Relaxed structures from a DFT study of these cases:
- the reaction O-H* + Hf(NMe2)4 → O-Hf(NMe2)3* + HNMe2 (Hf(NMe2)4 = tetrakis(dimethylamido)hafnium) at a full inhibitor layer of trimethoxy(propyl)silane (bound by Si(nPr)(OMe)3 + H* → SiC5H13O2* + CH4O; 2.8 per nm²), less one molecule per cell, on amorphous SiO2 with 4.1 OH per nm²
- tetrakis(dimethylamido)hafnium adsorbed on a full inhibitor layer of trimethoxy(propyl)silane (bound by Si(nPr)(OMe)3 + H* → SiC5H13O2* + CH4O; 2.8 per nm²), less one molecule per cell, on amorphous SiO2 with 4.1 OH per nm²
- the reaction O-[C5H13O2Si]* + Hf(NMe2)4 → O-Hf(NMe2)3* + [C5H13O2Si]NMe2 (Hf(NMe2)4 = tetrakis(dimethylamido)hafnium) at a full inhibitor layer of trimethoxy(propyl)silane (bound by Si(nPr)(OMe)3 + H* → SiC5H13O2* + CH4O; 2.8 per nm²), less one molecule per cell, on amorphous SiO2 with 4.1 OH per nm²
- the reaction O-H* + Hf(NMe2)4 → O-Hf(NMe2)3* + HNMe2 (Hf(NMe2)4 = tetrakis(dimethylamido)hafnium) at a full inhibitor layer of trimethoxy(propyl)silane (bound by Si(nPr)(OMe)3 + H* → SiC5H13O2* + CH4O; 2.8 per nm²) on amorphous SiO2 with 4.1 OH per nm²
- tetrakis(dimethylamido)hafnium adsorbed on a full inhibitor layer of trimethoxy(propyl)silane (bound by Si(nPr)(OMe)3 + H* → SiC5H13O2* + CH4O; 2.8 per nm²) on amorphous SiO2 with 4.1 OH per nm²
- the reaction O-[C5H13O2Si]* + Hf(NMe2)4 → O-Hf(NMe2)3* + [C5H13O2Si]NMe2 (Hf(NMe2)4 = tetrakis(dimethylamido)hafnium) at a full inhibitor layer of trimethoxy(propyl)silane (bound by Si(nPr)(OMe)3 + H* → SiC5H13O2* + CH4O; 2.8 per nm²) on amorphous SiO2 with 4.1 OH per nm²

They can include metastable forms and reference structures, such as a clean host or a free molecule. Learned potentials proposed many of the starting structures, and made any amorphous part.

A slab (C20H60O68Si33), relaxed in r2SCAN+rVV10 with the first 34 atoms held:
181
Lattice="12.0481 0 0 -0.1842 12.0409 0 0 0 30" pbc="T T F"
H 6.495 8.504 6
H 1.397 2.37 6.221
H 5.891 4.253 6.189
H 11.44 11.547 6.235
O 0.269 11.591 6.618
O 0.771 2.226 6.933
O 8.161 3.645 7.092
H 10.633 4.226 7.212
Si 6.606 3.958 7.436
Si 6.571 8.685 7.449
Si 0.771 0.764 7.654
O 7.192 10.182 7.744
H 2.94 4.14 7.884
Si 9.444 3.98 8.027
O 5.941 2.668 8.148
O 7.549 7.546 8.092
O 5.076 8.57 8.086
O 2.237 0.405 8.21
O 6.488 5.182 8.481
O 9.145 0.083 8.704
O 11.695 0.874 8.784
O 9.067 5.368 8.81
O 3.884 10.753 8.875
O 9.703 2.679 8.951
Si 7.654 6.183 8.968
Si 7.948 10.878 9.001
Si 3.326 0.06 9.346
Si 10.2 1.178 9.301
Si 4.285 9.267 9.312
O 8.806 9.659 9.647
O 2.968 8.441 9.835
O 6.863 11.426 10.101
O 5.329 9.28 10.562
O 2.308 11.819 10.685
Si 3.02 4.307 9.329
O 3.046 5.9 9.475
O 4.476 1.159 9.664
Si 5.364 2.513 9.66
O 4.377 3.736 9.995
O 1.793 3.624 10.142
O 7.314 6.464 10.521
Si 2.856 7.028 10.586
O 6.559 2.64 10.761
O 10.341 1.083 10.901
Si 9.198 9.477 11.215
O 1.41 6.779 11.283
O 10.672 10.042 11.47
O 11.752 3.256 11.569
O 4.124 7.055 11.612
Si 1.321 3.331 11.665
O 9.022 7.964 11.732
Si 7.11 11.476 11.721
O 9.072 3.165 11.818
Si 10.486 2.325 11.927
Si 4.982 8.414 11.927
O 7.944 0.867 12.032
Si 7.606 2.437 11.978
Si 7.679 7.08 11.969
Si 1.982 0.316 12.112
O 8.174 10.348 12.102
O 2.002 1.947 12.195
O 0.279 11.894 12.31
O 6.414 7.964 12.524
O 1.738 4.579 12.644
Si 1.183 6.116 12.755
Si 11.408 10.657 12.769
O 5.911 11.29 12.799
O 4.011 9.296 12.876
O 7.991 5.94 13.045
O 2.695 11.633 13.243
O 0.297 9.429 13.251
O 10.728 1.819 13.426
O 7.068 2.825 13.45
O 11.731 6.08 13.366
H 9.354 3.867 13.635
O 1.932 7.205 13.721
Si 3.328 10.315 13.937
O 10.356 11.269 13.855
Si 1.123 8.519 14.304
Si 5.886 11.388 14.445
Si 10.233 0.708 14.5
O 9.259 4.193 14.538
Si 8.561 5.659 14.549
H 4.447 3.29 14.636
H 5.411 4.785 14.573
O 8.68 1.056 14.792
H 1.212 1.879 14.781
Si 7.335 1.968 14.832
H 4.658 7.619 14.804
O 6.123 0.888 14.88
Si 11.314 6.497 14.912
O 9.726 6.75 14.897
O 2.272 9.502 14.864
O 4.453 10.836 14.949
H 3.676 4.853 14.958
C 4.594 4.276 15.088
O 6.988 10.488 15.201
O 0.025 7.903 15.308
H 9.45 9.263 15.424
H 2.144 3.18 15.53
H 2.765 1.513 15.577
C 1.862 2.132 15.625
O 7.413 5.731 15.662
O 11.038 0.853 15.864
H 7.068 6.63 15.87
C 4.889 7.701 15.867
O 11.818 5.386 15.953
O 6.262 8.055 16.041
O 7.206 2.889 16.124
H 4.721 6.729 16.334
H 4.226 8.442 16.317
O 4.856 4.177 16.481
C 9.556 9.352 16.504
Si 6.834 9.526 16.536
H 10.051 10.298 16.732
O 1.192 1.96 16.867
H 10.162 8.53 16.874
O 0.625 11.355 16.854
Si 0.084 0.777 17.063
H 9.619 3.716 17.079
Si 6.068 3.362 17.213
H 2.458 5.739 17.159
O 8.296 9.298 17.166
H 2.206 10.121 17.252
H 5.113 1.099 17.408
H 2.568 11.848 17.434
H 4.753 10.438 17.51
H 2.082 4.084 17.554
Si 0.093 5.436 17.579
C 1.808 11.075 17.594
H 0.019 8.896 17.82
C 1.89 5.116 17.862
H 1.463 7.883 17.941
C 5.738 10.15 17.892
H 9.305 0.625 17.983
C 9.804 4.235 18.022
H 9.346 5.227 17.976
C 5.441 1.871 18.112
O 11.674 6.902 18.144
H 5.571 6.003 18.214
H 7.324 6.28 18.215
O 11.206 4.317 18.285
C 0.452 8.038 18.334
H 6.177 11.061 18.313
O 6.742 4.297 18.354
H 3.412 2.45 18.541
C 6.522 5.665 18.631
H 5.192 8.162 18.55
C 11.314 0.984 18.703
H 6.3 1.449 18.653
H 1.599 11.01 18.668
H 9.867 11.26 18.708
C 9.942 0.302 18.815
H 9.334 3.684 18.835
H 11.223 2.061 18.878
C 5.59 9.081 18.99
C 4.32 2.205 19.102
H 3.494 5.122 19.292
C 2.417 5.32 19.289
H 0.526 8.259 19.402
H 6.581 8.824 19.377
H 11.981 0.611 19.491
H 3.791 0.153 19.554
H 2.302 6.366 19.592
H 4.583 3.106 19.667
H 6.498 5.801 19.715
H 3.679 9.74 19.773
H 1.784 3.375 20.002
C 9.242 0.605 20.133
C 4.033 1.077 20.081
C 4.684 9.506 20.136
H 8.28 0.09 20.199
H 9.058 1.676 20.243
C 1.732 4.421 20.312
H 0.675 4.672 20.417
H 5.068 10.395 20.638
H 4.908 0.876 20.705
H 3.198 1.318 20.743
H 4.592 8.711 20.879
H 9.85 0.285 20.983
H 2.202 4.508 21.293

A slab (C28H84HfN4O68Si33), relaxed in r2SCAN+rVV10 with the first 34 atoms held:
218
Lattice="12.0481 0 0 -0.1842 12.0409 0 0 0 35" pbc="T T F"
H 6.495 8.504 6
H 1.397 2.37 6.221
H 5.891 4.253 6.189
H 11.44 11.547 6.236
O 0.269 11.591 6.618
O 0.771 2.226 6.933
O 8.161 3.645 7.092
H 10.633 4.226 7.212
Si 6.606 3.958 7.436
Si 6.571 8.685 7.449
Si 0.771 0.764 7.654
O 7.192 10.182 7.743
H 2.94 4.14 7.884
Si 9.444 3.98 8.027
O 5.941 2.668 8.147
O 7.549 7.546 8.092
O 5.076 8.57 8.086
O 2.237 0.405 8.21
O 6.488 5.182 8.481
O 9.145 0.083 8.704
O 11.695 0.874 8.784
O 9.067 5.368 8.81
O 3.884 10.753 8.875
O 9.703 2.679 8.951
Si 7.654 6.183 8.968
Si 7.948 10.878 9.001
Si 3.326 0.06 9.346
Si 10.2 1.178 9.301
Si 4.285 9.267 9.312
O 8.806 9.659 9.647
O 2.968 8.441 9.835
O 6.863 11.426 10.101
O 5.329 9.28 10.562
O 2.308 11.819 10.685
Si 3.019 4.31 9.324
O 3.054 5.903 9.463
O 4.476 1.159 9.664
Si 5.362 2.514 9.663
O 4.37 3.733 9.996
O 1.782 3.636 10.129
O 7.341 6.446 10.531
Si 2.853 7.025 10.577
O 6.542 2.644 10.783
O 10.319 1.067 10.901
O 1.395 6.778 11.248
Si 9.182 9.47 11.222
O 11.741 3.23 11.549
O 10.653 10.056 11.47
Si 1.307 3.33 11.646
O 4.113 7.049 11.612
Si 7.103 11.485 11.719
O 9.064 3.168 11.78
O 9.019 7.962 11.751
Si 10.465 2.318 11.914
Si 4.984 8.404 11.917
Si 7.601 2.457 11.994
Si 7.688 7.046 12
Si 1.977 0.328 12.104
O 7.918 0.879 12.064
O 8.166 10.358 12.105
O 2.019 1.961 12.179
O 0.257 11.952 12.277
O 6.419 7.963 12.495
O 1.685 4.584 12.632
Si 1.129 6.121 12.713
Si 11.414 10.693 12.738
O 5.886 11.294 12.779
O 4.012 9.297 12.859
O 7.954 5.93 13.102
O 0.375 9.5 13.164
O 2.668 11.628 13.245
O 11.657 6.119 13.279
O 10.7 1.822 13.42
O 7.103 2.865 13.481
H 9.505 4.025 13.55
O 1.882 7.188 13.697
Si 3.326 10.308 13.921
O 10.378 11.283 13.861
H 4.257 3.746 14.011
Si 1.109 8.539 14.235
Si 5.863 11.426 14.418
Si 10.222 0.718 14.499
O 9.384 4.222 14.484
H 5.605 4.817 14.511
H 0.779 2.577 14.619
Si 8.484 5.606 14.656
H 5.556 8.547 14.669
O 6.086 0.932 14.83
O 8.675 1.06 14.832
Si 7.334 1.975 14.84
C 4.616 4.443 14.772
H 3.913 5.28 14.839
Si 11.23 6.561 14.814
O 2.291 9.455 14.84
O 9.656 6.77 14.924
O 4.445 10.85 14.937
H 2.392 1.886 14.979
H 5.85 6.87 15.159
O -0.077 7.992 15.176
O 7.014 10.596 15.176
C 1.613 2.572 15.326
H 2.03 3.576 15.38
C 5.642 7.874 15.515
H 9.44 9.272 15.469
O 7.429 5.52 15.779
O 11.019 0.881 15.882
O 11.872 5.513 15.869
O 4.642 3.772 16.03
H 4.701 7.891 16.077
O 7.16 2.784 16.224
O 6.74 8.257 16.341
H 10.406 10.401 16.443
O 0.911 11.552 16.443
C 9.71 9.563 16.484
O 1.162 2.204 16.632
Si 7.065 9.824 16.63
Si 0.263 0.865 16.864
H 10.407 3.431 16.87
H 2.5 10.34 16.856
Si 5.813 3.258 17.015
H 2.597 5.64 16.977
H 10.199 8.719 16.966
H 3.008 0.02 17.091
H 6.183 6.271 17.142
C 2.077 11.273 17.21
H 4.435 1.319 17.31
O 8.56 9.946 17.252
H 9.327 4.716 17.385
H 4.573 5.584 17.446
Si 0.222 5.661 17.45
H 1.855 7.952 17.407
H 0.485 9.071 17.368
H 2.037 4.096 17.572
H 4.098 9.278 17.644
H 5.36 11.347 17.613
C 10.127 4.042 17.733
C 1.97 5.173 17.747
H 8.734 1.878 17.807
C 5.559 5.755 17.866
H 9.582 6.735 17.897
C 0.933 8.247 17.923
C 5.888 10.449 17.939
C 5.013 1.919 18.02
O 0.003 7.183 18.019
O 6.195 4.475 18.151
H 7.614 0.637 18.324
O 11.229 4.732 18.286
H 7.466 6.737 18.346
H 1.835 11.171 18.274
H 5.77 1.262 18.444
C 4.874 9.393 18.406
H 9.754 3.382 18.517
H 5.362 8.419 18.469
C 11.883 0.806 18.66
C 8.332 1.383 18.685
H 3.272 2.988 18.693
H 10.207 11.275 18.661
H 5.446 6.293 18.805
H 11.837 10.692 18.804
H 6.505 10.756 18.793
H 11.174 1.605 18.889
C 9.348 7.071 18.902
H 9.407 8.162 18.914
H 1.195 8.589 18.929
C 4.104 2.438 19.137
C 2.483 5.519 19.149
C 11.167 11.489 19.139
H 9.134 0.817 19.174
H 0.744 1.069 19.215
N 7.969 6.632 19.227
H 3.48 5.098 19.26
H 2.596 6.604 19.254
H 2.951 0.636 19.492
N 7.719 2.303 19.626
H 10.065 6.649 19.595
C 4.232 9.723 19.745
H 3.692 10.669 19.703
H 4.661 3.151 19.752
H 7.384 8.602 19.757
Hf 7.675 4.334 19.931
C 3.547 1.356 20.052
H 3.527 8.948 20.056
H 1.48 3.905 20.185
C 7.364 7.592 20.178
C 1.615 4.986 20.279
H 0.621 5.436 20.268
H 6.584 0.707 20.429
H 6.337 7.321 20.416
H 4.866 5.485 20.516
H 4.991 9.82 20.528
H 4.348 0.806 20.55
H 9.997 2.359 20.61
H 11.328 3.521 20.702
C 11.02 11.405 20.653
C 7.251 1.515 20.763
H 2.906 1.787 20.826
H 10.5 0.111 21.028
N 9.395 4.32 21.033
H 10.661 10.421 20.962
C 10.359 3.242 21.133
H 7.936 7.595 21.103
H -0.069 11.584 21.148
H 8.094 1.036 21.286
H 2.064 5.19 21.254
H 6.7 2.121 21.483
C 5.151 5.171 21.52
H 10.761 5.876 21.524
N 6.506 4.66 21.558
H 4.418 4.416 21.841
C 9.82 5.424 21.87
H 9.062 6.207 21.91
H 10.53 2.965 22.185
H 5.036 6.042 22.184
C 6.855 4.318 22.925
H 9.993 5.087 22.904
H 7.863 3.911 22.976
H 6.161 3.569 23.335
H 6.797 5.2 23.58

A slab (C26H77HfN3O68Si33), relaxed in r2SCAN+rVV10 with the first 34 atoms held:
208
Lattice="12.0481 0 0 -0.1842 12.0409 0 0 0 35" pbc="T T F"
H 6.495 8.504 6
H 1.397 2.37 6.221
H 5.891 4.253 6.189
H 11.44 11.547 6.236
O 0.269 11.591 6.618
O 0.771 2.226 6.933
O 8.161 3.645 7.092
H 10.633 4.226 7.212
Si 6.606 3.958 7.436
Si 6.571 8.685 7.449
Si 0.771 0.764 7.654
O 7.192 10.182 7.743
H 2.94 4.14 7.884
Si 9.444 3.98 8.027
O 5.941 2.668 8.147
O 7.549 7.546 8.092
O 5.076 8.57 8.086
O 2.237 0.405 8.21
O 6.488 5.182 8.481
O 9.145 0.083 8.704
O 11.695 0.874 8.784
O 9.067 5.368 8.81
O 3.884 10.753 8.875
O 9.703 2.679 8.951
Si 7.654 6.183 8.968
Si 7.948 10.878 9.001
Si 3.326 0.06 9.346
Si 10.2 1.178 9.301
Si 4.285 9.267 9.312
O 8.806 9.659 9.647
O 2.968 8.441 9.835
O 6.863 11.426 10.101
O 5.329 9.28 10.562
O 2.308 11.819 10.685
Si 3.033 4.301 9.324
O 3.07 5.896 9.456
O 4.473 1.157 9.658
Si 5.364 2.503 9.65
O 4.387 3.73 10.002
O 1.802 3.614 10.124
O 7.377 6.402 10.57
Si 2.844 7.02 10.563
O 6.588 2.603 10.711
O 10.361 1.095 10.903
O 1.38 6.747 11.219
Si 9.157 9.472 11.236
O 10.622 10.057 11.521
O 11.773 3.262 11.579
O 4.099 7.053 11.606
O 9.094 3.201 11.736
Si 1.341 3.327 11.652
Si 7.098 11.511 11.704
O 9.008 7.959 11.768
Si 7.651 2.446 11.911
Si 10.491 2.351 11.92
Si 4.971 8.407 11.915
O 7.994 0.874 12.047
Si 7.68 7.054 12.041
Si 1.967 0.312 12.11
O 8.096 10.328 12.1
O 2.011 1.943 12.185
O 0.256 11.915 12.322
O 6.395 7.954 12.501
O 1.774 4.585 12.607
H 4.782 3.994 12.727
Si 1.199 6.115 12.713
O 5.804 11.437 12.672
Si 11.345 10.715 12.808
O 4.044 9.309 12.879
O 2.672 11.622 13.239
O 7.093 2.906 13.341
O 7.914 6.07 13.295
O 10.657 1.895 13.449
O 11.793 6.007 13.413
O 0.225 9.502 13.363
H 3.899 5.23 13.628
O 1.945 7.268 13.6
H 9.345 4.027 13.719
C 4.717 4.517 13.681
H 5.653 5.057 13.847
O 10.248 11.38 13.82
Si 3.359 10.331 13.93
Si 1.152 8.543 14.282
Si 5.85 11.535 14.312
Si 10.151 0.793 14.535
O 9.165 4.243 14.641
O 4.454 3.566 14.714
O 6.083 1.016 14.79
Si 7.264 2.131 14.765
Si 8.563 5.764 14.797
H 5.927 8.632 14.79
O 2.329 9.485 14.848
O 8.644 1.282 14.928
H 2.123 1.802 14.94
H 0.589 2.72 14.857
Si 11.401 6.468 14.948
O 9.837 6.779 14.921
O 7.102 10.711 14.872
O 4.487 10.914 14.91
H 9.83 9.166 15.077
O 0.162 7.84 15.331
H 4.001 6.194 15.421
C 1.479 2.519 15.459
H 2.035 3.447 15.576
H 5.931 7.18 15.775
C 5.888 8.262 15.811
O 11.012 0.841 15.877
O 6.819 3.153 15.938
Si 5.222 3.536 16.149
O 11.868 5.384 16.053
O 7.69 5.896 16.111
C 10.064 9.49 16.09
H 11.038 9.971 16.1
H 4.963 8.587 16.292
C 3.965 5.831 16.447
Si 7.515 10.282 16.401
H 3.072 5.212 16.567
O 7.028 8.715 16.554
O 9.112 10.439 16.555
O 0.788 11.389 16.621
H 10.072 8.619 16.744
H 3.665 1.765 16.753
O 1.118 2.043 16.755
H 10.82 3.192 16.841
O 5.159 5.084 16.763
H 9.069 3.324 16.907
Si 0.161 0.735 16.965
H 2.346 10.127 17.044
H 3.923 6.679 17.123
C 4.42 2.33 17.307
C 1.913 11.046 17.43
H 2.669 11.832 17.393
H 7.156 0.361 17.531
C 9.979 3.468 17.481
H 4.691 11.627 17.46
H 5.184 1.611 17.611
Si 11.519 5.526 17.669
C 6.806 11.339 17.74
H 1.298 7.681 17.83
O 10.052 4.841 17.886
H 0.092 8.972 17.89
O 11.343 7.099 18.041
H 5.101 10.022 17.988
H 7.498 2.672 18.105
Hf 7.156 6.064 18.122
C 5.35 11.076 18.13
H 3.113 3.776 18.189
H 1.748 5.309 18.283
C 0.36 7.998 18.299
H 9.511 0.693 18.393
H 9.967 2.834 18.366
H 0.982 3.745 18.401
H 8.435 9 18.414
C 3.8 3.005 18.533
H 1.62 10.893 18.474
H 7.449 11.12 18.602
C 11.643 0.748 18.731
C 0.85 4.801 18.654
H 10.02 11.172 18.689
C 10.251 0.174 19.01
H 2.29 1.514 18.96
H 4.124 5.441 18.991
N 5.5 7.039 18.96
H 11.698 1.779 19.092
C 7.304 2.958 19.134
H 4.59 3.526 19.077
H 9.953 8.625 19.215
H 0.332 0.201 19.331
N 7.03 4.369 19.261
H 3.402 7.038 19.264
N 8.526 7.081 19.262
C 8.866 8.484 19.265
H 6.452 8.886 19.325
C 4.292 6.409 19.449
H 0.52 8.091 19.378
C 3.04 2.099 19.49
H 6.451 2.363 19.497
C 5.094 11.46 19.579
H 5.525 0.469 19.748
H 8.168 2.658 19.748
C 5.692 8.236 19.749
H 4.757 8.811 19.809
H 4.054 11.301 19.871
H 3.701 1.413 20.014
H 2.522 2.695 20.245
C 0.762 5 20.176
H 8.516 8.988 20.182
H 5.724 10.87 20.247
H 10.284 6.666 20.338
H 10.87 4.046 20.381
H 9.076 5.379 20.373
H 0.457 6.027 20.402
C 9.205 6.457 20.382
C 9.869 0.284 20.48
H 4.327 6.257 20.541
C 6.649 4.626 20.647
H 1.761 4.887 20.611
H 8.665 11.974 20.658
H 9.931 1.32 20.827
H 0.187 3.006 20.799
H 6.522 5.692 20.843
H 5.986 8.008 20.791
C 11.854 4.028 20.855
H 5.71 4.114 20.902
H 10.356 11.73 21.104
H 7.419 4.251 21.337
H 8.841 6.849 21.346
H 11.721 4.274 21.91

A slab (C28H84HfN4O68Si33), relaxed in r2SCAN+rVV10 with the first 34 atoms held:
218
Lattice="12.0481 0 0 -0.1842 12.0409 0 0 0 35" pbc="T T F"
H 6.495 8.504 6
H 1.397 2.37 6.221
H 5.891 4.253 6.189
H 11.44 11.547 6.236
O 0.269 11.591 6.618
O 0.771 2.226 6.933
O 8.161 3.645 7.092
H 10.633 4.226 7.212
Si 6.606 3.958 7.436
Si 6.571 8.685 7.449
Si 0.771 0.764 7.654
O 7.192 10.182 7.743
H 2.94 4.14 7.884
Si 9.444 3.98 8.027
O 5.941 2.668 8.147
O 7.549 7.546 8.092
O 5.076 8.57 8.086
O 2.237 0.405 8.21
O 6.488 5.182 8.481
O 9.145 0.083 8.704
O 11.695 0.874 8.784
O 9.067 5.368 8.81
O 3.884 10.753 8.875
O 9.703 2.679 8.951
Si 7.654 6.183 8.968
Si 7.948 10.878 9.001
Si 3.326 0.06 9.346
Si 10.2 1.178 9.301
Si 4.285 9.267 9.312
O 8.806 9.659 9.647
O 2.968 8.441 9.835
O 6.863 11.426 10.101
O 5.329 9.28 10.562
O 2.308 11.819 10.685
Si 3.01 4.309 9.33
O 3.035 5.903 9.478
O 4.48 1.16 9.668
Si 5.375 2.517 9.69
O 4.365 3.733 9.992
O 1.766 3.65 10.143
O 7.302 6.487 10.503
Si 2.847 7.03 10.591
O 10.294 1.066 10.905
O 6.502 2.654 10.884
Si 9.2 9.481 11.209
O 1.4 6.786 11.29
O 10.679 10.054 11.404
O 11.721 3.214 11.576
O 4.121 7.049 11.612
Si 1.286 3.338 11.659
O 9.025 7.971 11.739
Si 7.095 11.462 11.723
O 9.037 3.129 11.875
Si 4.985 8.41 11.922
Si 10.449 2.291 11.951
Si 7.687 7.07 11.952
Si 1.977 0.352 12.088
O 7.861 0.858 12.108
Si 7.56 2.435 12.123
O 8.2 10.369 12.102
O 2.02 1.978 12.183
O 0.256 11.973 12.24
O 6.42 7.947 12.51
O 1.669 4.582 12.657
Si 11.457 10.674 12.668
Si 1.125 6.12 12.753
O 3.986 9.288 12.848
O 5.881 11.181 12.763
O 8.023 5.864 12.945
O 0.456 9.484 13.007
O 2.675 11.657 13.22
O 11.659 6.103 13.342
O 10.71 1.77 13.45
O 7.178 2.814 13.664
O 1.865 7.192 13.744
H 9.398 3.693 13.78
O 10.441 11.2 13.829
Si 3.302 10.326 13.886
Si 1.088 8.579 14.183
H 4.536 7.049 14.36
Si 5.866 11.313 14.405
Si 10.268 0.615 14.507
Si 8.545 5.589 14.465
O 9.4 4.218 14.585
H 1.117 1.411 14.685
O 6.178 0.803 14.795
O 8.724 0.901 14.83
Si 11.206 6.65 14.835
O 9.607 6.773 14.848
O 2.244 9.51 14.801
H 3.785 4.641 14.872
O 4.409 10.836 14.922
Si 7.4 1.856 15.04
H 4.366 2.979 15.027
O 11.884 8.125 15.084
H 2.81 1.398 15.204
H 9.388 9.139 15.16
O 6.893 10.351 15.186
C 1.818 1.788 15.432
H 1.829 2.876 15.368
C 4.725 7.418 15.367
C 4.354 3.959 15.506
O 7.295 5.586 15.469
H 6.863 6.473 15.517
O 6.08 7.848 15.455
H 5.378 4.318 15.615
H 4.032 8.224 15.594
O 11.096 0.744 15.875
O 11.813 5.763 16.036
H 4.55 6.598 16.065
C 9.325 9.361 16.222
Si 6.67 9.149 16.287
H 9.297 10.442 16.346
H 4.851 1.478 16.369
O 7.283 2.457 16.502
O 0.484 10.873 16.569
O 1.439 1.397 16.75
H 2.029 7.613 16.684
H 10.193 8.956 16.73
O 3.684 3.888 16.772
O 8.153 8.758 16.797
Si 0.199 0.352 16.952
H 2.084 9.659 16.969
H 2.544 6.013 17.111
H 8.3 4.666 17.157
H 7.412 11.868 17.163
H 3.635 0.57 17.287
C 4.65 0.978 17.304
H 11.626 3.39 17.262
H 1.311 3.768 17.334
H 10.031 4.527 17.275
H 5.36 0.152 17.398
H 4.643 10.022 17.389
H 9.289 0.119 17.499
Si 0.209 6.278 17.54
C 1.961 6.866 17.478
C 1.338 10.231 17.511
C 5.475 9.382 17.703
H 5.028 8.385 17.803
C 0.39 3.72 17.915
C 9.125 4.681 17.866
H 6.832 6.006 17.857
H 5.075 6.221 17.998
O 11.281 7.473 18.032
C 8.165 11.834 17.954
H 0.754 9.559 18.144
H 1.874 10.951 18.14
Si 4.299 3.557 18.237
H 8.282 10.787 18.248
H 9.176 5.686 18.306
N 4.824 1.895 18.44
O 5.786 4.307 18.359
C 5.949 5.728 18.427
O 0.084 4.98 18.512
H 2.986 8.414 18.591
C 11.65 0.416 18.707
Hf 7.275 2.497 18.685
H 0.523 2.996 18.711
H 10.9 1.212 18.788
C 2.58 7.422 18.786
H 9.426 7.822 18.832
H 10.911 11.522 18.849
N 8.911 3.666 18.87
N 7.977 0.62 19.092
H 3.442 6.809 19.056
C 5.985 9.806 19.083
H 6.251 10.865 19.072
H 2.416 4.821 19.189
C 10.462 7.713 19.159
H 6.909 9.265 19.314
H 3.323 0.838 19.492
H 6.059 6.036 19.469
C 4.345 1.199 19.646
H 1.273 1.423 19.641
C 3.095 4.051 19.553
H 10.775 8.648 19.635
H 2.458 3.171 19.699
H 10.834 3.332 19.709
H 4.988 0.339 19.838
C 0.631 0.56 19.837
H 10.534 6.903 19.888
H 0.912 8.276 19.904
H 1.113 11.734 19.85
C 9.831 3.673 19.979
C 1.682 7.512 20.018
H 4.021 10.065 19.983
H 1.182 6.564 20.228
C 4.971 9.564 20.195
H 9.38 11.776 20.164
C 8.543 0.092 20.319
H 4.756 8.499 20.317
H 9.95 4.68 20.405
H 4.373 1.845 20.516
H 7.511 4.836 20.622
H 7.782 11.278 20.707
N 6.866 2.833 20.753
H 9.456 3.015 20.765
H 4.079 5.476 20.847
C 3.682 4.457 20.91
H 2.276 7.776 20.897
H 8.58 0.854 21.094
C 0.003 0.707 21.218
H 4.537 3.825 21.154
H 5.34 9.943 21.151
H 11.374 1.563 21.253
C 7.149 4.122 21.361
H 6.317 0.919 21.456
H 11.293 11.859 21.487
C 6.484 1.932 21.817
H 1.776 4.988 21.808
H 6.27 4.558 21.861
H 0.771 0.85 21.982
C 2.65 4.372 22.027
H 2.302 3.342 22.146
H 7.924 4.035 22.141
H 5.565 2.258 22.34
H 7.262 1.878 22.597
H 3.067 4.696 22.982
